Relaxed structures: I4/mmm In(101) on Fd-3m Ti2C(110)

11 cells of In(101) on 2 of Ti2C(110), with [1-2-1] along [001]; the film is strained by +3.0% and −2.9% in the plane and +0.3% along its normal. The learned potential PET-MAD placed the film on the substrate, for up to three pairs of terminations. DFT then relaxed up to 6 Å on each side of the interface, with the rest of the substrate held and the rest of the film rigid, and the same atoms of each slab alone.

The interface (C32In55Ti64), relaxed in r2SCAN+rVV10:
151
Lattice="0 8.6118 0 -12.179 0 0 0 0 38.4" pbc="T T F"
C -12.169 3.021 7.327
C -6.08 3.021 7.327
C -9.127 7.747 7.323
C -3.037 7.747 7.323
Ti -9.137 1.04 7.394
Ti -3.047 1.04 7.394
Ti -6.091 1.114 7.392
Ti -0.001 1.114 7.392
Ti -10.757 3.2 8.721
Ti -7.504 3.202 8.717
Ti -4.667 3.2 8.721
Ti -1.415 3.202 8.717
Ti -10.548 7.561 8.715
Ti -7.712 7.564 8.717
Ti -4.458 7.561 8.715
Ti -1.622 7.564 8.717
C -10.654 1.073 8.78
C -7.611 1.076 8.779
C -4.565 1.073 8.78
C -1.521 1.076 8.779
Ti -9.133 1.043 10.243
Ti -3.043 1.043 10.243
Ti -12.177 1.108 10.24
Ti -6.088 1.108 10.24
C -12.176 3.234 10.244
C -6.087 3.234 10.244
C -9.131 7.528 10.242
C -3.042 7.528 10.242
Ti -6.089 5.34 10.355
Ti 0.001 5.34 10.355
Ti -9.135 5.425 10.356
Ti -3.045 5.425 10.356
Ti -10.726 3.279 11.771
Ti -7.542 3.278 11.769
Ti -4.636 3.279 11.771
Ti -1.453 3.278 11.769
C -10.655 5.38 11.785
C -7.611 5.381 11.786
C -4.566 5.38 11.785
C -1.521 5.381 11.786
Ti -10.59 7.486 11.767
Ti -7.68 7.486 11.771
Ti -4.5 7.486 11.767
Ti -1.59 7.486 11.771
Ti -6.09 5.331 13.216
Ti 0 5.331 13.216
Ti -9.134 5.434 13.216
Ti -3.045 5.434 13.216
C -6.09 3.229 13.289
C 0 3.229 13.289
C -9.134 7.535 13.289
C -3.045 7.535 13.289
Ti -9.134 1.025 13.361
Ti -3.045 1.025 13.361
Ti -6.09 1.127 13.361
Ti 0 1.127 13.361
C -10.656 1.077 14.788
C -7.611 1.078 14.789
C -4.569 1.076 14.791
C -1.522 1.077 14.786
Ti -10.737 3.179 14.816
Ti -7.528 3.18 14.822
Ti -4.65 3.178 14.823
Ti -1.441 3.18 14.814
Ti -10.574 7.587 14.817
Ti -7.692 7.587 14.817
Ti -4.486 7.587 14.818
Ti -1.606 7.587 14.816
Ti -9.131 1.041 16.235
Ti -3.043 1.042 16.235
Ti -6.091 1.111 16.239
Ti -0.001 1.116 16.235
C -6.086 3.228 16.349
C 0.001 3.233 16.334
C -9.132 7.538 16.338
C -3.049 7.538 16.34
Ti -12.175 5.33 16.431
Ti -6.088 5.326 16.443
Ti -9.127 5.444 16.432
Ti -3.047 5.443 16.436
Ti -10.728 3.282 17.83
Ti -1.45 3.288 17.82
Ti -10.58 7.488 17.835
Ti -7.682 7.49 17.838
Ti -1.591 7.492 17.825
Ti -7.532 3.28 17.852
Ti -4.657 3.282 17.871
C -10.649 5.386 17.867
C -7.604 5.386 17.877
C -4.571 5.385 17.879
C -1.522 5.388 17.866
Ti -4.48 7.489 17.859
In -0.01 1.025 19.146
In -9.136 1.131 19.149
In -3.041 1.146 19.144
In -6.068 1.002 19.162
Ti -12.171 5.37 19.297
Ti -9.125 5.418 19.29
Ti -6.084 5.358 19.32
Ti -3.051 5.424 19.3
In -10.701 3.315 20.779
In -7.534 3.294 20.832
In -1.555 3.381 20.78
In -10.657 7.423 20.848
In -1.529 7.432 20.767
In -7.55 7.465 20.841
In -4.531 3.394 20.981
In -4.557 7.386 20.989
In -6.268 5.353 22.831
In -12.142 5.468 22.803
In -4.636 1.153 22.852
In -10.824 0.914 22.969
In -7.629 1.032 23.075
In -3.216 5.197 23.197
In -9.261 3.732 23.267
In -9.059 6.746 23.343
In -1.212 2.457 23.418
In -2.118 8.15 23.439
In -5.83 0.713 25.849
In -2.508 1.496 25.849
In -11.365 2.279 25.849
In -8.044 3.062 25.849
In -4.722 3.845 25.849
In -1.401 4.628 25.849
In -10.258 5.41 25.849
In -6.937 6.193 25.849
In -3.615 6.976 25.849
In -0.294 7.759 25.849
In -9.151 8.542 25.849
In -3.943 0.214 28.477
In -0.621 0.997 28.477
In -9.479 1.78 28.477
In -6.157 2.563 28.477
In -2.836 3.346 28.477
In -11.693 4.129 28.477
In -8.372 4.912 28.477
In -5.05 5.694 28.477
In -1.728 6.477 28.477
In -10.586 7.26 28.477
In -7.264 8.043 28.477
In -10.914 0.537 31.173
In -7.593 1.32 31.173
In -4.271 2.103 31.173
In -0.95 2.886 31.173
In -9.807 3.669 31.173
In -6.486 4.452 31.173
In -3.164 5.235 31.173
In -12.022 6.018 31.173
In -8.7 6.8 31.173
In -5.378 7.583 31.173
In -2.057 8.366 31.173

The strained slab of I4/mmm In(101) alone (In55), relaxed in r2SCAN+rVV10:
55
Lattice="0 8.6118 0 -12.179 0 0 0 0 24" pbc="T T F"
In -4.229 0.12 6.741
In -0.909 0.901 6.736
In -9.764 1.683 6.741
In -6.445 2.469 6.742
In -3.123 3.251 6.738
In -11.98 4.03 6.736
In -8.661 4.816 6.739
In -5.336 5.599 6.742
In -2.014 6.382 6.74
In -10.874 7.165 6.739
In -7.548 7.947 6.741
In -11.093 0.497 9.37
In -7.769 1.279 9.372
In -4.447 2.066 9.371
In -1.125 2.847 9.369
In -9.984 3.628 9.37
In -6.665 4.413 9.371
In -3.34 5.195 9.37
In -0.019 5.976 9.369
In -8.877 6.761 9.37
In -5.552 7.544 9.372
In -2.231 8.328 9.37
In -9.102 0.079 12.006
In -5.781 0.861 12.006
In -2.459 1.644 12.006
In -11.317 2.427 12.006
In -7.995 3.21 12.006
In -4.674 3.993 12.006
In -1.352 4.776 12.006
In -10.21 5.559 12.006
In -6.888 6.342 12.006
In -3.567 7.125 12.006
In -0.245 7.907 12.006
In -3.894 0.362 14.633
In -0.573 1.145 14.633
In -9.43 1.928 14.633
In -6.109 2.711 14.633
In -2.787 3.494 14.633
In -11.644 4.277 14.633
In -8.323 5.06 14.633
In -5.001 5.843 14.633
In -1.68 6.626 14.633
In -10.537 7.409 14.633
In -7.216 8.191 14.633
In -10.866 0.685 17.33
In -7.544 1.468 17.33
In -4.223 2.251 17.33
In -0.901 3.034 17.33
In -9.758 3.817 17.33
In -6.437 4.6 17.33
In -3.115 5.383 17.33
In -11.973 6.166 17.33
In -8.651 6.949 17.33
In -5.33 7.731 17.33
In -2.008 8.514 17.33

The interface (C32In55Ti64), relaxed in r2SCAN+rVV10:
151
Lattice="0 8.6118 0 -12.179 0 0 0 0 38.4" pbc="T T F"
Ti -12.177 1.136 7.221
Ti -6.088 1.136 7.221
C -12.172 3.052 7.173
C -6.082 3.052 7.173
Ti -9.133 0.985 7.279
Ti -3.043 0.985 7.279
Ti -10.752 3.211 8.549
Ti -7.51 3.213 8.543
Ti -4.662 3.211 8.549
Ti -1.421 3.213 8.543
C -10.653 1.091 8.636
C -7.609 1.091 8.633
C -4.564 1.091 8.636
C -1.519 1.091 8.633
Ti -10.583 7.594 8.636
Ti -7.683 7.596 8.635
Ti -4.493 7.594 8.636
Ti -1.594 7.596 8.635
Ti -9.131 1.032 10.093
Ti -3.042 1.032 10.093
Ti -12.176 1.127 10.085
Ti -6.086 1.127 10.085
C -12.177 3.244 10.086
C -6.087 3.244 10.086
C -9.132 7.522 10.105
C -3.042 7.522 10.105
Ti -6.09 5.336 10.205
Ti 0 5.336 10.205
Ti -9.134 5.428 10.188
Ti -3.045 5.428 10.188
Ti -10.727 3.28 11.617
Ti -7.542 3.279 11.614
Ti -4.637 3.28 11.617
Ti -1.452 3.279 11.614
C -10.655 5.381 11.632
C -7.611 5.381 11.632
C -4.566 5.381 11.632
C -1.521 5.381 11.632
Ti -10.59 7.486 11.622
Ti -7.679 7.486 11.624
Ti -4.501 7.486 11.622
Ti -1.59 7.486 11.624
C -6.09 3.229 13.137
C 0 3.229 13.137
Ti -6.09 5.331 13.065
Ti 0 5.331 13.065
Ti -9.134 5.434 13.065
Ti -3.045 5.434 13.065
C -9.134 7.535 13.137
C -3.045 7.535 13.137
Ti -9.134 1.025 13.209
Ti -3.045 1.025 13.209
Ti -6.09 1.127 13.209
Ti 0 1.127 13.209
C -10.66 1.074 14.638
C -7.606 1.073 14.639
C -4.569 1.073 14.641
C -1.516 1.073 14.642
Ti -10.739 3.182 14.668
Ti -7.532 3.179 14.664
Ti -4.645 3.179 14.662
Ti -1.438 3.18 14.672
Ti -10.573 7.579 14.666
Ti -7.689 7.579 14.662
Ti -4.481 7.581 14.669
Ti -1.602 7.582 14.669
Ti -12.174 1.12 16.091
Ti -9.132 1.053 16.058
Ti -6.085 1.121 16.083
Ti -3.04 1.052 16.065
C -12.177 3.228 16.203
C -6.085 3.226 16.186
C -9.124 7.543 16.191
C -3.038 7.536 16.208
Ti -6.086 5.325 16.258
Ti 0.001 5.327 16.294
Ti -9.133 5.424 16.253
Ti -3.031 5.42 16.285
Ti -10.691 3.27 17.682
Ti -7.528 3.27 17.691
Ti -4.631 3.264 17.687
Ti -1.446 3.268 17.711
C -10.649 5.392 17.721
C -7.614 5.384 17.718
C -4.557 5.378 17.707
Ti -10.564 7.488 17.689
Ti -7.674 7.475 17.7
Ti -4.492 7.468 17.712
Ti -1.612 7.469 17.732
C -1.528 5.378 17.76
In -6.089 1.048 19.041
In -12.155 1.02 19.053
In -9.051 1.204 19.086
In -3.032 1.223 19.052
Ti -6.089 5.247 19.087
Ti -9.128 5.499 19.144
Ti -12.154 5.24 19.166
Ti -3.078 5.457 19.207
C -9.096 7.532 19.155
C -3.09 7.55 19.215
In -4.704 3.289 20.687
In -10.49 3.374 20.681
In -5.041 7.335 20.724
In -1.453 3.307 20.755
In -1.431 7.217 20.805
In -10.571 7.204 20.95
In -7.579 4.462 21.406
In -7.5 0.584 21.95
In -11.088 1.054 22.529
In -2.934 5.115 22.861
In -4.067 0.074 23.186
In -11.621 4.812 23.197
In -8.844 6.684 23.292
In -1.748 2.1 23.436
In -5.648 2.68 23.36
In -8.999 2.979 23.443
In -5.851 5.912 23.452
In -0.799 7.558 23.548
In -5.275 0.777 25.981
In -8.597 1.56 25.981
In -11.918 2.343 25.981
In -3.061 3.126 25.981
In -6.383 3.909 25.981
In -9.704 4.692 25.981
In -0.847 5.475 25.981
In -4.168 6.258 25.981
In -7.49 7.04 25.981
In -10.811 7.823 25.981
In -1.954 8.606 25.981
In -0.067 0.493 28.608
In -3.389 1.276 28.608
In -6.71 2.059 28.608
In -10.032 2.842 28.608
In -1.174 3.625 28.608
In -4.496 4.408 28.608
In -7.818 5.191 28.608
In -11.139 5.974 28.608
In -2.282 6.756 28.608
In -5.603 7.539 28.608
In -8.925 8.322 28.608
In -7.039 0.17 31.305
In -10.36 0.953 31.305
In -1.503 1.736 31.305
In -4.824 2.519 31.305
In -8.146 3.302 31.305
In -11.468 4.085 31.305
In -2.61 4.868 31.305
In -5.932 5.651 31.305
In -9.253 6.434 31.305
In -0.396 7.216 31.305
In -3.717 7.999 31.305

The interface (C32In55Ti64), relaxed in r2SCAN+rVV10:
151
Lattice="0 8.6118 0 -12.179 0 0 0 0 38.4" pbc="T T F"
Ti -12.175 5.314 7.104
Ti -6.085 5.314 7.104
Ti -9.131 5.43 7.104
Ti -3.041 5.43 7.104
Ti -10.717 3.28 8.477
Ti -7.542 3.276 8.475
Ti -4.627 3.28 8.477
Ti -1.452 3.276 8.475
C -10.652 5.379 8.465
C -7.607 5.378 8.465
C -4.562 5.379 8.465
C -1.518 5.378 8.465
Ti -10.588 7.48 8.479
Ti -7.674 7.48 8.479
Ti -4.498 7.48 8.479
Ti -1.585 7.48 8.479
C -12.175 3.213 9.946
C -6.086 3.213 9.946
Ti -12.174 5.327 9.929
Ti -6.085 5.327 9.929
Ti -9.129 5.437 9.929
Ti -3.039 5.437 9.929
C -9.13 7.548 9.948
C -3.041 7.548 9.948
Ti -9.133 1.027 10.031
Ti -3.043 1.027 10.031
Ti -6.089 1.125 10.03
Ti 0.001 1.125 10.03
C -10.655 1.075 11.476
C -7.609 1.074 11.476
C -4.566 1.075 11.476
C -1.52 1.074 11.476
Ti -10.724 3.178 11.469
Ti -7.544 3.179 11.467
Ti -4.635 3.178 11.469
Ti -1.455 3.179 11.467
Ti -10.587 7.584 11.468
Ti -7.681 7.585 11.469
Ti -4.497 7.584 11.468
Ti -1.592 7.585 11.469
Ti -9.134 1.025 12.911
Ti -3.045 1.025 12.911
Ti -6.09 1.127 12.911
Ti 0 1.127 12.911
C -6.09 3.229 12.983
C 0 3.229 12.983
C -9.134 7.535 12.983
C -3.045 7.535 12.983
Ti -6.09 5.331 13.055
Ti 0 5.331 13.055
Ti -9.134 5.434 13.055
Ti -3.045 5.434 13.055
Ti -10.742 3.271 14.521
Ti -7.533 3.273 14.508
Ti -4.652 3.273 14.516
Ti -1.439 3.273 14.517
C -10.659 5.382 14.487
C -7.616 5.384 14.484
C -4.568 5.381 14.489
C -1.523 5.382 14.486
Ti -10.577 7.494 14.513
Ti -7.7 7.493 14.516
Ti -4.487 7.49 14.515
Ti -1.607 7.492 14.515
Ti -6.099 5.349 15.904
Ti -0.001 5.347 15.911
Ti -9.14 5.415 15.909
Ti -3.044 5.413 15.911
C -6.092 3.237 16.046
C -3.05 7.53 16.048
Ti -9.149 1.029 16.129
Ti -3.059 1.036 16.113
Ti -6.1 1.12 16.114
Ti -0.004 1.126 16.135
C -0.004 3.236 16.064
C -9.141 7.529 16.053
Ti -7.558 3.181 17.538
C -10.667 1.075 17.606
C -7.629 1.079 17.58
C -4.584 1.077 17.587
C -1.534 1.075 17.577
Ti -10.739 3.175 17.585
Ti -4.647 3.186 17.573
Ti -1.467 3.185 17.572
Ti -10.593 7.587 17.559
Ti -7.68 7.582 17.561
Ti -4.503 7.578 17.569
Ti -1.594 7.585 17.55
In -9.135 5.237 18.918
In -0.005 5.504 18.922
Ti -9.137 0.915 19.039
Ti -3.074 0.922 18.993
Ti -6.096 1.238 18.998
Ti -0.032 1.218 19.035
C -6.103 3.235 19.029
In -3.087 5.286 18.955
In -6.055 5.498 18.953
C -3.042 7.55 19.02
C -0.012 3.238 19.119
C -9.119 7.511 19.07
In -1.947 3.027 20.614
In -10.912 7.697 20.678
In -7.256 7.747 20.681
In -7.573 2.916 20.823
In -10.598 2.841 20.872
In -1.759 8.008 20.971
In -4.657 1.117 21.513
In -3.807 5.668 21.979
In -7.397 5.307 22.491
In -0.585 6.447 23.233
In -9.527 7.453 23.238
In -11.657 1.343 23.413
In -7.902 1.419 23.416
In -5.162 3.322 23.436
In -1.735 3.678 23.424
In -10.318 4.428 23.366
In -5.696 7.651 23.481
In -2.625 0.613 23.631
In -0.707 0.186 26.043
In -9.564 0.969 26.043
In -6.243 1.752 26.043
In -2.921 2.535 26.043
In -11.779 3.318 26.043
In -8.457 4.101 26.043
In -5.136 4.884 26.043
In -1.814 5.667 26.043
In -10.672 6.45 26.043
In -7.35 7.233 26.043
In -4.029 8.015 26.043
In -7.678 0.47 28.671
In -4.356 1.253 28.671
In -1.035 2.036 28.671
In -9.892 2.819 28.671
In -6.571 3.602 28.671
In -3.249 4.385 28.671
In -12.106 5.168 28.671
In -8.785 5.951 28.671
In -5.463 6.734 28.671
In -2.142 7.517 28.671
In -10.999 8.3 28.671
In -5.792 0.011 31.368
In -2.47 0.793 31.368
In -11.328 1.576 31.368
In -8.006 2.359 31.368
In -4.685 3.142 31.368
In -1.363 3.925 31.368
In -10.221 4.708 31.368
In -6.899 5.491 31.368
In -3.578 6.274 31.368
In -0.256 7.057 31.368
In -9.113 7.84 31.368
